Relaxed point defects in SbBiNb2O8 (P21)

Each is one defect in a periodic cell, named by the atoms that it adds and removes. Nearby atoms may have rearranged, and its site needn't be the most stable one. Unless it was free, the lattice is the bulk crystal's, which may come from another functional.

O in place of one Sb atom (Bi8Nb16O65Sb7, charge -4, atomic moments summing to 0.8 μB), loosely relaxed in r2SCAN:
96
Lattice="-0.1047 0 11.2673 -9.913 0 -5.5935 0 -11.8076 0" pbc="T T T"
O -8.289 -4.743 -4.623
O -9.122 -6.978 -3.696
O -8.574 -2.241 -3.284
Bi -7.348 -11.686 -2.823
Bi -7.567 -5.844 -2.652
O -6.328 -8.083 -2.32
Nb -4.999 -2.819 -2.163
O -8.842 -9.379 -2.091
O -5.922 -1.196 -2.074
O -4.2 -4.743 -1.771
O -9.142 -4.697 -1.699
O -6.693 -10.553 -1.086
O -8.28 -6.983 -0.831
O -3.294 -6.965 -0.823
O -1.392 -3.674 -0.712
O -6.337 -3.575 -0.723
Nb -7.419 -8.931 -0.558
Nb -2.463 -8.815 -0.61
O -3.852 -2.326 -0.508
O -8.94 -2.307 -0.425
Sb -0.268 -0.012 -0.081
Sb -9.631 -5.878 0.128
Sb -4.727 -5.883 0.083
O -0.993 -8.118 0.396
O -3.737 -11.574 0.506
O -6.031 -8.115 0.499
Nb -2.494 -2.96 0.588
Nb -7.433 -2.835 0.607
O -8.611 -9.486 0.765
O -3.562 -9.267 0.783
O -1.526 -1.197 0.918
O -8.284 -4.727 1.039
O -3.385 -4.701 1.011
O -6.767 -1.126 0.965
O -0.909 -10.591 1.683
O -9.092 -6.997 1.897
O -4.207 -6.9 1.905
O -5.989 -10.422 1.967
Nb -5.113 -8.795 2.211
Nb -0.116 -8.839 2.172
O -1.244 -3.663 2.175
O -6.182 -3.589 2.155
O -3.608 -2.193 2.347
Bi -2.749 -11.723 2.401
O -8.672 -2.307 2.384
Bi -7.421 -11.78 2.655
Bi -7.599 -5.808 2.933
Bi -2.641 -5.849 2.929
O -1.49 -8.083 3.241
O -6.346 -7.979 3.413
Nb -4.98 -2.924 3.447
Nb -0.04 -2.873 3.423
O -3.803 -9.503 3.463
O -8.763 -9.407 3.514
Nb -9.988 -2.951 3.522
O -5.829 -1.049 3.732
O -0.857 -1.11 3.763
O -9.237 -4.749 3.887
O -4.207 -4.677 3.898
O -6.687 -10.617 4.717
O -1.654 -10.594 4.685
O -3.392 -6.996 4.792
O -8.356 -6.985 4.853
O -6.478 -3.519 4.859
O -1.479 -3.515 4.927
Nb -2.528 -8.896 5.007
Nb -7.518 -8.842 5.051
O -9.025 -2.314 5.228
O -4.06 -2.279 5.221
Sb -0.37 -0.074 5.463
Sb -5.336 -0.033 5.53
Sb -4.771 -5.962 5.774
Sb -9.766 -5.95 5.798
O -6.079 -8.157 6.136
O -1.121 -8.172 6.088
O -3.681 -9.444 6.348
Nb -7.529 -2.954 6.279
Nb -2.598 -2.924 6.266
O -8.634 -9.416 6.42
O -6.751 -1.091 6.425
O -1.77 -1.071 6.488
O -3.42 -4.737 6.633
O -5.85 -10.617 7.437
O -0.905 -10.606 7.472
O -4.197 -6.99 7.518
O -6.244 -3.621 7.73
Nb -5.1 -8.825 7.84
Nb -0.124 -8.822 7.792
O -1.355 -3.568 7.814
O -3.688 -2.183 7.985
Bi -2.501 -11.726 8.425
Bi -2.683 -5.766 8.568
O -1.433 -8.056 8.919
O -3.8 -9.423 9.103
O -0.988 -1.109 9.44
O -1.659 -10.581 10.249

Nb in place of one O atom (Bi8Nb17O63Sb8, charge +1), loosely relaxed in r2SCAN:
96
Lattice="-0.1047 0 11.2673 -9.913 0 -5.5935 0 -11.8076 0" pbc="T T T"
Sb -9.603 -5.922 -5.392
O -8.269 -4.675 -4.622
O -9.104 -6.964 -3.608
O -8.505 -2.172 -3.205
Bi -7.379 -0.071 -2.976
O -6.446 -8.138 -2.46
Bi -7.491 -5.962 -2.368
Nb -9.928 -2.936 -2.165
Nb -4.898 -2.932 -2.215
O -3.862 -9.414 -2.066
O -8.867 -9.455 -2.04
O -5.786 -1.089 -1.909
O -9.292 -4.744 -1.732
O -4.207 -4.734 -1.699
O -6.608 -10.726 -0.915
Nb -7.388 -8.997 -0.896
O -3.316 -6.981 -0.787
O -6.381 -3.508 -0.771
Nb -2.506 -8.874 -0.6
O -8.976 -2.32 -0.387
O -3.994 -2.232 -0.409
Sb -5.18 -0.161 -0.117
Sb -9.903 -5.906 0.072
Sb -4.679 -5.905 0.176
O -5.901 -8.179 0.339
O -1.001 -8.158 0.414
Nb -2.486 -2.928 0.548
Nb -7.505 -2.99 0.612
O -3.527 -9.455 0.815
O -8.374 -8.913 0.773
O -8.219 -4.868 0.819
O -6.61 -1.142 0.847
O -1.667 -1.07 0.779
Nb -7.497 -6.909 0.93
O -3.356 -4.691 1.033
O -5.79 -10.617 1.752
O -0.813 -10.579 1.758
O -4.116 -6.989 1.906
Nb -0.153 -8.776 2.13
O -9.286 -6.895 2.075
O -1.198 -3.512 2.063
Nb -5.056 -8.849 2.17
O -6.221 -3.578 2.203
O -3.596 -2.158 2.345
O -8.562 -2.204 2.362
Bi -7.389 -11.744 2.679
Bi -2.403 -11.732 2.652
O -6.557 -7.977 3.003
Bi -2.657 -5.805 2.984
O -1.492 -8.105 3.278
Bi -7.058 -5.551 3.484
Nb -9.896 -2.961 3.457
Nb -4.924 -2.849 3.461
O -8.832 -9.451 3.564
O -3.926 -9.405 3.572
O -0.873 -1.066 3.701
O -5.852 -1.037 3.736
O -4.282 -4.687 3.876
O -9.061 -4.641 3.901
O -6.663 -10.581 4.585
O -1.729 -10.617 4.608
O -1.536 -3.474 4.824
O -8.324 -6.99 4.927
O -3.39 -6.97 4.858
O -6.513 -3.439 4.862
Nb -2.537 -8.832 5.03
Nb -7.556 -8.828 5.064
O -4.063 -2.277 5.234
O -9.1 -2.19 5.256
Sb -5.344 -11.796 5.503
Sb -0.325 -11.797 5.459
Sb -4.782 -5.957 5.898
O -5.961 -8.167 5.972
O -1.098 -8.176 6.057
Nb -7.615 -2.941 6.259
Nb -2.563 -2.938 6.258
O -3.592 -9.487 6.444
O -1.704 -1.062 6.417
O -6.795 -1.015 6.424
O -8.542 -9.401 6.482
O -3.385 -4.71 6.702
O -0.747 -10.585 7.317
O -5.878 -10.609 7.393
O -4.183 -7.001 7.59
Nb -5.047 -8.886 7.741
O -1.219 -3.534 7.717
O -6.177 -3.424 7.69
Nb -0.124 -8.729 7.852
O -3.59 -2.159 8.038
Bi -2.4 -11.719 8.251
Bi -2.643 -5.825 8.632
O -1.554 -8.109 8.896
O -0.909 -1.058 9.319
O -1.751 -10.609 10.235
O -1.566 -3.56 10.432
Sb -0.347 -0.07 11.05

Nb in place of one O atom (Bi8Nb17O63Sb8, charge +3), relaxed in r2SCAN:
96
Lattice="-0.1047 0 11.2673 -9.913 0 -5.5935 0 -11.8076 0" pbc="T T T"
O -8.26 -4.699 -4.655
O -8.983 -7.036 -3.722
O -6.193 -3.591 -3.469
Bi -6.904 -6.05 -3.315
O -8.557 -2.099 -3.296
Bi -7.291 0 -3.028
O -6.299 -8.245 -2.345
Nb -4.966 -2.934 -2.165
Nb -9.924 -2.847 -2.23
O -3.717 -9.533 -2.083
O -9.218 -4.712 -2.027
O -8.913 -9.447 -1.949
O -5.896 -1.148 -1.8
O -4.301 -4.747 -1.686
O -6.5 -10.583 -0.979
O -3.283 -7.005 -0.787
O -1.465 -3.492 -0.752
Nb -7.644 -9.044 -0.692
Nb -8.021 -5.328 -0.748
Nb -2.519 -8.855 -0.633
O -6.685 -3.836 -0.621
O -8.956 -2.4 -0.421
O -7.547 -7.156 -0.273
O -4.117 -2.364 -0.344
Sb -5.221 -0.027 -0.092
Sb -0.244 -0.01 -0.129
Sb -4.651 -5.856 0.102
O -0.973 -8.217 0.394
Nb -2.565 -2.887 0.635
O -3.661 -9.324 0.767
O -1.686 -1.062 0.804
O -8.437 -9.577 0.912
Nb -7.578 -2.758 0.859
O -6.679 -1.002 0.853
O -3.318 -4.73 1.016
O -8.354 -4.693 1.236
O -0.716 -10.632 1.733
O -5.766 -10.472 1.733
O -4.145 -7.02 1.973
Nb -0.095 -8.746 2.052
O -9.065 -7.072 2.127
O -6.087 -3.496 2.074
O -1.26 -3.532 2.119
Nb -9.939 -8.925 2.359
Nb -4.863 -8.828 2.415
O -8.613 -2.193 2.421
O -3.557 -2.117 2.378
Bi -2.347 -11.724 2.684
Bi -7.341 -11.583 2.771
Bi -2.526 -5.812 2.921
Bi -7.527 -5.854 3.088
O -1.433 -8.16 3.223
O -6.41 -8.103 3.237
Nb -4.92 -2.923 3.444
O -8.788 -9.561 3.696
O -3.823 -9.512 3.747
O -5.807 -1.05 3.721
O -0.89 -1.085 3.768
O -9.261 -4.752 3.937
O -4.094 -4.656 3.852
O -1.573 -10.598 4.636
O -6.574 -10.624 4.651
O -6.441 -3.546 4.83
O -8.25 -7.007 4.92
O -3.111 -6.968 4.873
O -1.495 -3.573 4.873
Nb -7.421 -8.868 5.133
Nb -2.355 -8.841 5.121
O -8.997 -2.274 5.23
O -4.065 -2.234 5.243
Sb -5.183 -0.102 5.465
Sb -0.332 -0.052 5.578
Sb -4.664 -6.002 5.752
Sb -9.708 -5.923 5.812
O -5.851 -8.278 6.028
O -0.846 -8.106 6.102
Nb -2.578 -2.953 6.21
Nb -7.525 -2.949 6.202
Sb -0.335 -6.05 6.399
O -3.391 -9.448 6.5
O -6.632 -1.107 6.462
O -1.792 -1.078 6.472
O -8.408 -9.474 6.562
O -3.464 -4.686 6.714
O -5.689 -10.689 7.418
O -0.85 -10.63 7.405
O -4.124 -7.021 7.537
Nb -5.015 -8.911 7.818
O -1.28 -3.491 7.761
O -3.721 -2.223 8.061
Bi -2.482 -11.755 8.362
Bi -2.622 -5.817 8.575
O -1.453 -8.137 8.911
Nb -0.133 -2.957 9.156
O -0.93 -1.079 9.379
O -1.742 -10.632 10.306

Nb in place of one O atom (Bi8Nb17O63Sb8, charge +5), loosely relaxed in r2SCAN:
96
Lattice="-0.1047 0 11.2673 -9.913 0 -5.5935 0 -11.8076 0" pbc="T T T"
O -8.187 -4.751 -4.62
O -8.961 -7.048 -3.839
Nb -9.875 -8.854 -3.575
O -8.546 -2.241 -3.279
Bi -7.355 -11.795 -2.982
Bi -7.41 -6.027 -2.781
Nb -4.965 -3.053 -2.166
O -3.787 -9.478 -2.091
O -6.361 -8.042 -2.148
O -8.668 -9.269 -1.968
O -5.728 -1.136 -1.994
O -4.127 -4.722 -1.738
O -8.992 -6.099 -1.182
O -6.556 -10.806 -1.123
O -3.37 -7.022 -0.786
O -6.354 -3.543 -0.779
Nb -9.531 -7.898 -0.696
O -8.852 -2.383 -0.568
Nb -2.548 -8.857 -0.53
O -3.953 -2.22 -0.456
Nb -7.086 -9.098 -0.356
Sb -5.135 -0.227 -0.27
Sb -0.24 -0.008 -0.097
Sb -4.729 -5.878 0.202
O -5.997 -7.794 0.535
Nb -2.463 -2.922 0.547
O -8.779 -9.367 0.625
O -1.121 -8.175 0.58
Nb -7.447 -2.884 0.61
O -3.654 -9.473 0.797
O -6.579 -1.067 0.826
O -1.63 -1.095 0.847
O -3.26 -4.701 1.014
O -8.45 -4.555 1.08
O -6.228 -10.152 1.5
O -0.767 -10.639 1.8
O -9.087 -7.089 1.819
O -4.12 -6.921 1.93
O -6.14 -3.59 2.06
Nb -5.077 -8.664 2.21
O -1.183 -3.635 2.168
O -8.533 -2.112 2.348
O -3.581 -2.14 2.3
Bi -2.505 -11.659 2.626
Bi -7.364 -11.653 2.705
Bi -7.627 -5.882 2.861
Bi -2.529 -5.675 2.895
Nb -4.96 -2.872 3.347
O -6.348 -8.007 3.436
Nb -0.119 -2.634 3.406
O -8.775 -9.536 3.539
O -3.849 -9.477 3.464
O -1.131 -8.163 3.5
Nb -9.847 -2.836 3.497
O -5.756 -0.985 3.699
O -0.974 -1.011 3.687
O -9.164 -4.687 3.902
O -4.132 -4.623 3.857
O -6.582 -10.529 4.606
O -1.799 -10.626 4.678
O -8.415 -7.028 4.718
O -3.362 -6.984 4.78
O -6.387 -3.454 4.841
O -1.175 -3.707 4.945
Nb -2.733 -8.852 5.012
Nb -7.467 -8.783 5.087
O -3.879 -2.258 5.103
O -8.966 -2.285 5.201
Sb -5.293 -11.772 5.517
Sb -0.392 -11.63 5.664
Sb -9.69 -5.833 5.702
Sb -4.692 -5.829 5.728
O -1.203 -8.218 6.133
Sb -0.399 -5.064 6.22
Nb -7.475 -2.951 6.225
O -6.231 -8.043 6.275
O -8.602 -9.556 6.412
O -3.777 -9.391 6.4
Nb -2.672 -2.804 6.362
O -6.687 -1.08 6.442
O -1.697 -1.066 6.51
O -3.267 -4.713 6.591
O -0.895 -10.579 7.411
O -5.902 -10.543 7.39
O -4.245 -6.968 7.554
O -1.026 -3.636 7.598
O -6.15 -3.607 7.684
Nb -5.133 -8.812 7.911
Nb -0.085 -8.768 7.949
O -3.566 -2.281 7.985
Bi -2.459 -11.716 8.427
Bi -2.677 -5.96 8.644
O -1.465 -8.08 9.023
O -0.875 -1.056 9.366
O -1.744 -10.618 10.316
O -1.517 -3.483 10.415

Nb in place of one O atom (Bi8Nb17O63Sb8, charge +7), loosely relaxed in r2SCAN:
96
Lattice="-0.1047 0 11.2673 -9.913 0 -5.5935 0 -11.8076 0" pbc="T T T"
O -8.629 -9.501 -4.864
O -9.231 -6.967 -3.933
O -8.567 -2.208 -3.34
Bi -7.462 -6.213 -3.076
Bi -7.319 -0.062 -2.912
Nb -4.951 -3.077 -2.198
O -8.509 -8.735 -1.887
O -6.037 -8.231 -1.869
O -5.707 -1.163 -1.931
O -4.047 -4.715 -1.769
O -9.011 -6.079 -1.192
O -6.507 -10.87 -0.926
O -3.335 -7.025 -0.888
O -1.667 -10.667 -0.83
O -6.178 -3.543 -0.65
O -8.74 -2.45 -0.652
Nb -2.642 -8.903 -0.631
Nb -9.659 -7.76 -0.597
O -3.838 -2.19 -0.535
Nb -6.958 -9.142 -0.32
Sb -5.026 -0.341 -0.186
Sb -0.22 -0.055 -0.064
Sb -4.695 -5.86 0.076
O -8.755 -9.27 0.48
O -4.015 -9.348 0.492
Nb -2.414 -2.935 0.532
Nb -7.403 -2.895 0.616
O -1.37 -8.268 0.734
O -6.345 -7.724 0.798
O -3.276 -4.702 0.941
O -6.483 -1.134 0.921
O -1.581 -1.132 0.923
O -8.466 -4.566 1.052
O -6.239 -10.129 1.591
O -9.19 -7.108 1.669
O -4.141 -6.923 1.842
O -0.736 -10.657 2.011
Nb -0.068 -8.85 1.957
Nb -5.086 -8.616 2.243
O -6.246 -3.695 2.175
O -1.195 -3.66 2.182
O -3.657 -2.178 2.218
O -8.559 -2.08 2.279
Bi -2.5 -11.723 2.714
Bi -7.622 -5.891 2.702
Bi -7.354 -11.654 2.764
Bi -2.525 -5.693 2.806
O -3.666 -9.471 3.251
Nb -4.994 -2.852 3.34
Nb -0.096 -2.649 3.388
O -8.68 -9.48 3.522
Nb -9.812 -2.845 3.453
O -1.101 -8.109 3.609
O -6.141 -8.021 3.696
O -9.077 -4.679 3.814
O -4.113 -4.624 3.82
O -5.779 -0.994 3.762
O -0.949 -1.039 3.762
O -8.432 -7.059 4.647
O -6.628 -10.524 4.709
O -3.331 -6.962 4.702
O -1.862 -10.658 4.758
Nb -2.783 -8.848 4.94
O -1.16 -3.642 4.963
O -6.232 -3.463 4.973
O -3.775 -2.206 4.99
Nb -7.461 -8.727 5.137
O -8.857 -2.304 5.136
Sb -5.306 -11.743 5.601
Sb -9.738 -5.814 5.552
Sb -4.687 -5.758 5.573
Sb -0.395 -11.633 5.679
O -4.084 -9.333 6.125
O -1.308 -8.261 6.169
Sb -0.424 -5.027 6.194
Nb -7.457 -2.969 6.246
Nb -2.67 -2.782 6.312
O -3.303 -4.679 6.533
O -6.666 -1.102 6.539
O -6.595 -7.876 6.632
O -8.301 -4.804 6.558
O -1.654 -1.074 6.568
O -5.934 -10.535 7.439
O -0.848 -10.58 7.461
O -4.245 -7.007 7.494
O -1.052 -3.65 7.611
O -6.25 -3.71 7.788
Nb -5.085 -8.805 7.885
O -3.635 -2.258 7.912
Nb -0.081 -8.794 7.981
Bi -2.434 -11.77 8.467
Bi -2.667 -5.983 8.54
O -3.667 -9.556 8.932
O -1.364 -8.08 9.115
O -0.818 -1.058 9.422
O -1.412 -3.497 10.446

Nb in place of one O atom (Bi8Nb17O63Sb8, charge -1), loosely relaxed in r2SCAN:
96
Lattice="-0.1047 0 11.2673 -9.913 0 -5.5935 0 -11.8076 0" pbc="T T T"
O -8.358 -4.616 -4.68
O -8.377 -9.313 -4.643
O -9.494 -6.901 -3.75
O -6.122 -3.39 -3.438
O -8.521 -2.185 -3.226
Bi -7.39 -11.796 -2.958
Bi -6.305 -5.627 -2.986
O -6.452 -8.056 -2.399
Nb -9.806 -3.115 -2.14
Nb -4.81 -2.8 -2.11
O -3.917 -9.55 -2.042
Nb -8.427 -6.841 -2.007
O -8.849 -9.031 -1.905
O -9.118 -4.865 -1.89
O -5.798 -0.978 -1.886
O -4.07 -4.574 -1.838
O -1.808 -10.712 -0.969
O -6.691 -10.584 -1.032
O -3.412 -7.006 -0.822
O -1.363 -3.528 -0.745
O -6.349 -3.419 -0.707
Nb -2.586 -8.875 -0.6
Nb -7.451 -8.861 -0.377
O -9.001 -2.352 -0.395
O -3.919 -2.169 -0.402
Sb -0.323 -0.013 -0.167
Sb -5.329 -11.766 -0.095
Sb -4.816 -6.021 0.224
O -1.049 -8.377 0.354
Sb -9.745 -6.104 0.413
O -5.989 -7.952 0.492
Nb -7.495 -2.997 0.649
Nb -2.492 -3.016 0.629
O -3.646 -9.396 0.835
O -1.621 -1.133 0.846
O -6.735 -1.035 0.843
O -8.526 -9.433 1.017
O -3.291 -4.774 1.002
O -8.26 -4.773 1.08
O -5.914 -10.524 1.741
O -0.72 -10.703 1.784
O -4.177 -6.986 1.992
Nb -0.17 -8.816 2.139
O -1.207 -3.578 2.126
O -9.128 -7.029 2.156
O -6.198 -3.499 2.172
Nb -5.051 -8.839 2.314
O -3.594 -2.183 2.366
O -8.612 -2.145 2.363
Bi -7.456 -11.773 2.71
Bi -2.362 -0.035 2.678
Bi -2.574 -5.865 2.952
Bi -7.521 -5.836 3.038
O -1.602 -8.25 3.235
O -6.484 -8.081 3.32
Nb -9.976 -2.893 3.447
Nb -4.942 -2.927 3.48
O -3.968 -9.491 3.676
O -0.858 -1.144 3.723
O -5.869 -1.038 3.734
O -8.933 -9.425 3.791
O -4.147 -4.67 3.816
O -9.169 -4.66 3.874
O -1.664 -10.665 4.652
O -6.716 -10.588 4.669
O -3.244 -7.028 4.835
O -1.493 -3.551 4.834
O -8.273 -6.914 4.949
O -6.423 -3.524 4.924
Nb -2.484 -8.899 5.122
Nb -7.502 -8.806 5.142
O -8.98 -2.177 5.174
O -4.033 -2.242 5.213
Sb -0.305 -0.164 5.43
Sb -5.333 -11.804 5.487
Sb -9.761 -5.799 5.718
Sb -4.749 -6.045 5.766
O -1.029 -8.19 6.134
O -5.93 -8.15 6.053
Nb -2.573 -2.99 6.202
Nb -7.59 -2.92 6.236
O -1.713 -1.121 6.44
O -3.576 -9.54 6.489
O -6.737 -1.039 6.468
O -3.412 -4.752 6.646
O -5.899 -10.599 7.374
O -0.832 -10.653 7.478
O -4.064 -7.1 7.506
Nb -5.122 -8.884 7.845
O -1.289 -3.537 7.754
Nb -0.14 -8.914 7.956
O -3.632 -2.108 7.963
Bi -2.518 -11.761 8.281
Bi -2.615 -5.855 8.555
O -1.606 -8.15 8.912
O -0.99 -1.091 9.349

Nb in place of one O atom (Bi8Nb17O63Sb8, charge -3), loosely relaxed in r2SCAN:
96
Lattice="-0.1047 0 11.2673 -9.913 0 -5.5935 0 -11.8076 0" pbc="T T T"
O -8.415 -9.319 -4.728
O -8.448 -4.637 -4.737
O -9.604 -6.853 -3.817
O -8.501 -2.116 -3.264
Bi -7.418 -11.788 -2.992
Bi -6.529 -6.048 -2.366
O -6.03 -8.368 -2.213
Nb -9.858 -3.002 -2.158
Nb -4.859 -2.9 -2.158
O -8.786 -8.992 -2.068
O -9.193 -4.692 -1.907
O -5.906 -1.049 -1.891
Nb -9.025 -6.765 -1.83
O -3.991 -4.533 -1.779
O -6.899 -10.655 -0.983
O -1.698 -10.71 -0.956
O -3.398 -7.042 -0.814
Nb -2.565 -8.872 -0.682
O -6.406 -3.512 -0.728
O -1.345 -3.499 -0.716
Nb -7.449 -8.651 -0.537
O -8.994 -2.256 -0.392
O -3.968 -2.169 -0.425
Sb -5.428 -11.756 -0.184
Sb -0.294 -0.064 -0.119
Sb -4.756 -6.02 0.245
O -1.044 -8.368 0.301
O -6.007 -7.882 0.577
Nb -7.542 -3.011 0.626
Nb -2.539 -2.986 0.6
O -3.698 -9.414 0.702
O -8.58 -9.304 0.893
O -6.71 -1.08 0.867
O -1.69 -1.09 0.858
O -3.249 -4.766 1.015
O -8.398 -4.719 1.111
O -0.834 -10.646 1.822
O -5.896 -10.545 1.773
Nb -0.116 -8.828 2.028
O -4.071 -7.02 1.982
O -1.248 -3.473 2.124
Nb -5.034 -8.843 2.231
O -9.097 -7.033 2.198
O -6.23 -3.545 2.152
Nb -9.959 -8.94 2.311
O -3.646 -2.217 2.365
O -8.597 -2.131 2.368
Bi -7.43 -11.801 2.712
Bi -2.416 -0.011 2.717
Bi -7.503 -5.824 2.977
Bi -2.566 -5.834 3
O -1.472 -8.084 3.31
O -6.405 -8.09 3.358
O -3.827 -9.462 3.532
Nb -4.988 -2.961 3.48
Nb -9.915 -2.879 3.51
O -8.842 -9.491 3.735
O -5.876 -1.075 3.736
O -0.87 -1.066 3.745
O -9.151 -4.669 3.832
O -4.235 -4.719 3.862
O -1.584 -10.593 4.612
O -6.653 -10.606 4.697
O -3.323 -6.987 4.847
O -8.235 -6.93 4.921
O -6.45 -3.529 4.924
O -1.472 -3.541 4.892
Nb -2.433 -8.85 5.021
Nb -7.442 -8.818 5.076
O -4.024 -2.277 5.197
O -8.969 -2.19 5.197
Sb -5.299 -0.065 5.518
Sb -0.289 -0.102 5.469
Sb -9.792 -5.868 5.643
Sb -4.74 -6.001 5.882
O -5.929 -8.181 6.103
O -1.092 -8.13 6.182
Sb -0.116 -6.052 6.224
Nb -2.562 -2.933 6.247
O -3.543 -9.617 6.323
Nb -7.574 -3.012 6.326
O -1.732 -1.075 6.419
O -6.715 -1.081 6.455
O -3.401 -4.714 6.685
O -5.801 -10.683 7.373
O -0.846 -10.652 7.466
O -3.995 -7.093 7.495
Nb -4.948 -8.963 7.723
O -6.239 -3.52 7.798
O -1.313 -3.44 7.821
O -3.717 -2.089 7.936
Bi -2.497 -11.745 8.358
Bi -2.488 -5.852 8.522
O -1.5 -8.086 8.9
O -3.708 -9.668 9.034
O -0.916 -1.061 9.395

Nb in place of one O atom (Bi8Nb17O63Sb8, charge +2, atomic moments summing to 0.9 μB), loosely relaxed in r2SCAN:
96
Lattice="-0.1047 0 11.2673 -9.913 0 -5.5935 0 -11.8076 0" pbc="T T T"
O -8.28 -4.693 -4.649
O -9.005 -7.024 -3.727
O -6.191 -3.596 -3.461
Bi -6.904 -6.052 -3.326
O -8.539 -2.079 -3.294
Bi -7.296 -0.01 -3.022
O -6.312 -8.262 -2.378
Nb -9.911 -2.878 -2.221
Nb -4.96 -2.937 -2.153
O -3.716 -9.529 -2.085
O -9.185 -4.662 -1.971
O -8.92 -9.427 -1.944
O -5.901 -1.152 -1.796
O -4.269 -4.746 -1.697
O -6.483 -10.585 -0.962
O -3.267 -6.997 -0.798
O -1.467 -3.488 -0.756
Nb -7.64 -9.054 -0.67
Nb -7.901 -5.351 -0.744
Nb -2.509 -8.849 -0.634
O -6.645 -3.808 -0.626
O -8.984 -2.359 -0.427
O -4.116 -2.363 -0.34
O -7.473 -7.217 -0.2
Sb -5.229 -0.057 -0.077
Sb -0.246 -0.008 -0.13
Sb -4.646 -5.857 0.073
O -0.962 -8.225 0.382
Nb -2.549 -2.896 0.641
O -3.656 -9.314 0.765
Nb -7.619 -2.795 0.845
O -1.68 -1.065 0.808
O -8.439 -9.617 0.936
O -6.696 -1.012 0.863
O -3.328 -4.733 1.009
O -8.364 -4.678 1.262
O -0.722 -10.628 1.72
O -5.757 -10.483 1.745
O -4.162 -7.015 1.963
Nb -0.089 -8.747 2.062
O -9.06 -7.071 2.132
O -1.296 -3.553 2.13
O -6.119 -3.497 2.097
Nb -9.935 -8.933 2.349
Nb -4.869 -8.827 2.409
O -8.635 -2.143 2.431
O -3.582 -2.105 2.372
Bi -2.355 -11.728 2.674
Bi -7.358 -11.6 2.748
Bi -2.536 -5.796 2.908
Bi -7.522 -5.85 3.094
O -1.444 -8.16 3.212
O -6.42 -8.11 3.234
Nb -4.936 -2.919 3.444
O -8.806 -9.554 3.711
O -5.826 -1.052 3.723
O -3.833 -9.492 3.753
O -4.097 -4.65 3.842
O -0.907 -1.072 3.754
O -9.256 -4.745 3.936
O -1.584 -10.59 4.626
O -6.589 -10.629 4.653
O -8.247 -7.003 4.925
O -3.106 -6.962 4.873
O -1.509 -3.568 4.874
O -6.442 -3.542 4.853
Nb -7.419 -8.872 5.13
Nb -2.351 -8.833 5.12
O -9.008 -2.279 5.237
O -4.076 -2.229 5.248
Sb -5.19 -0.103 5.457
Sb -0.341 -0.071 5.541
Sb -4.676 -6.016 5.752
Sb -9.713 -5.926 5.807
O -5.839 -8.285 6.013
O -0.827 -8.103 6.087
Nb -2.585 -2.955 6.214
Nb -7.535 -2.947 6.224
Sb -0.275 -6.04 6.364
O -3.379 -9.451 6.499
O -6.633 -1.102 6.462
O -1.798 -1.076 6.466
O -8.4 -9.464 6.57
O -3.474 -4.692 6.709
O -5.678 -10.701 7.415
O -0.86 -10.628 7.411
O -4.117 -7.027 7.528
Nb -5.013 -8.922 7.814
O -1.291 -3.485 7.765
O -3.726 -2.219 8.062
Bi -2.484 -11.753 8.36
Bi -2.597 -5.824 8.54
O -1.456 -8.131 8.897
Nb -0.116 -2.945 9.146
O -0.943 -1.078 9.387
O -1.746 -10.633 10.304

Nb in place of one O atom (Bi8Nb17O63Sb8, charge +4, atomic moments summing to 0.8 μB), loosely relaxed in r2SCAN:
96
Lattice="-0.1047 0 11.2673 -9.913 0 -5.5935 0 -11.8076 0" pbc="T T T"
O -8.987 -7.045 -3.739
O -6.188 -3.639 -3.468
Bi -6.978 -6.08 -3.385
O -8.536 -2.123 -3.3
Bi -7.285 -0.015 -3.029
O -6.331 -8.261 -2.365
Nb -9.907 -2.857 -2.232
Nb -4.964 -2.942 -2.167
O -3.728 -9.525 -2.076
O -9.145 -4.734 -2.054
O -8.924 -9.498 -1.97
O -5.891 -1.161 -1.798
O -4.285 -4.737 -1.653
O -6.51 -10.596 -0.993
O -3.285 -7.004 -0.775
O -1.462 -3.506 -0.756
Nb -7.647 -9.054 -0.739
Nb -8.037 -5.3 -0.672
Nb -2.525 -8.863 -0.63
O -6.664 -3.842 -0.591
O -7.577 -7.12 -0.383
O -8.93 -2.437 -0.421
O -4.1 -2.355 -0.345
Sb -5.213 -0.018 -0.102
Sb -0.253 -0.014 -0.122
Sb -4.653 -5.863 0.135
O -0.979 -8.201 0.398
Nb -2.56 -2.892 0.631
O -3.658 -9.323 0.773
O -1.686 -1.071 0.817
O -8.438 -9.518 0.879
Nb -7.56 -2.728 0.879
O -6.67 -0.982 0.857
O -3.324 -4.726 1.042
O -8.35 -4.669 1.254
O -0.756 -10.625 1.729
O -5.768 -10.454 1.729
Nb -0.12 -8.763 2.045
O -4.142 -7.015 1.977
O -9.063 -7.061 2.12
O -1.225 -3.551 2.11
O -6.072 -3.48 2.074
Nb -9.941 -8.916 2.351
Nb -4.865 -8.822 2.421
O -8.601 -2.183 2.428
O -3.528 -2.149 2.397
Bi -2.356 -11.752 2.703
Bi -7.325 -11.569 2.784
Bi -2.526 -5.799 2.932
Bi -7.527 -5.871 3.112
O -1.431 -8.151 3.237
O -6.403 -8.09 3.26
Nb -4.916 -2.915 3.453
O -8.778 -9.566 3.673
O -3.816 -9.519 3.738
O -5.787 -1.046 3.725
O -0.858 -1.088 3.766
O -9.276 -4.763 3.933
O -4.122 -4.684 3.897
O -6.553 -10.612 4.662
O -1.576 -10.603 4.652
O -6.432 -3.54 4.828
O -8.29 -7.022 4.905
O -3.152 -6.967 4.872
O -1.477 -3.588 4.862
Nb -7.442 -8.881 5.136
Nb -2.357 -8.845 5.111
O -8.988 -2.289 5.234
O -4.042 -2.232 5.241
Sb -5.164 -0.1 5.478
Sb -0.314 -0.046 5.579
Sb -4.635 -5.949 5.739
Sb -9.749 -5.922 5.779
O -5.926 -8.218 6.079
O -0.87 -8.081 6.101
Nb -7.511 -2.945 6.204
Nb -2.549 -2.946 6.202
Sb -0.357 -6.032 6.418
O -8.446 -9.497 6.547
O -3.422 -9.408 6.489
O -6.611 -1.12 6.463
O -1.769 -1.079 6.472
O -8.34 -4.738 6.559
O -3.429 -4.681 6.71
O -5.692 -10.688 7.408
O -0.847 -10.619 7.393
O -4.186 -6.985 7.564
Nb -5.019 -8.911 7.815
O -1.262 -3.485 7.754
O -3.722 -2.234 8.054
Bi -2.471 -11.76 8.359
Bi -2.656 -5.823 8.611
O -1.45 -8.136 8.911
Nb -0.13 -2.96 9.159
O -0.926 -1.083 9.386
O -1.742 -10.633 10.303
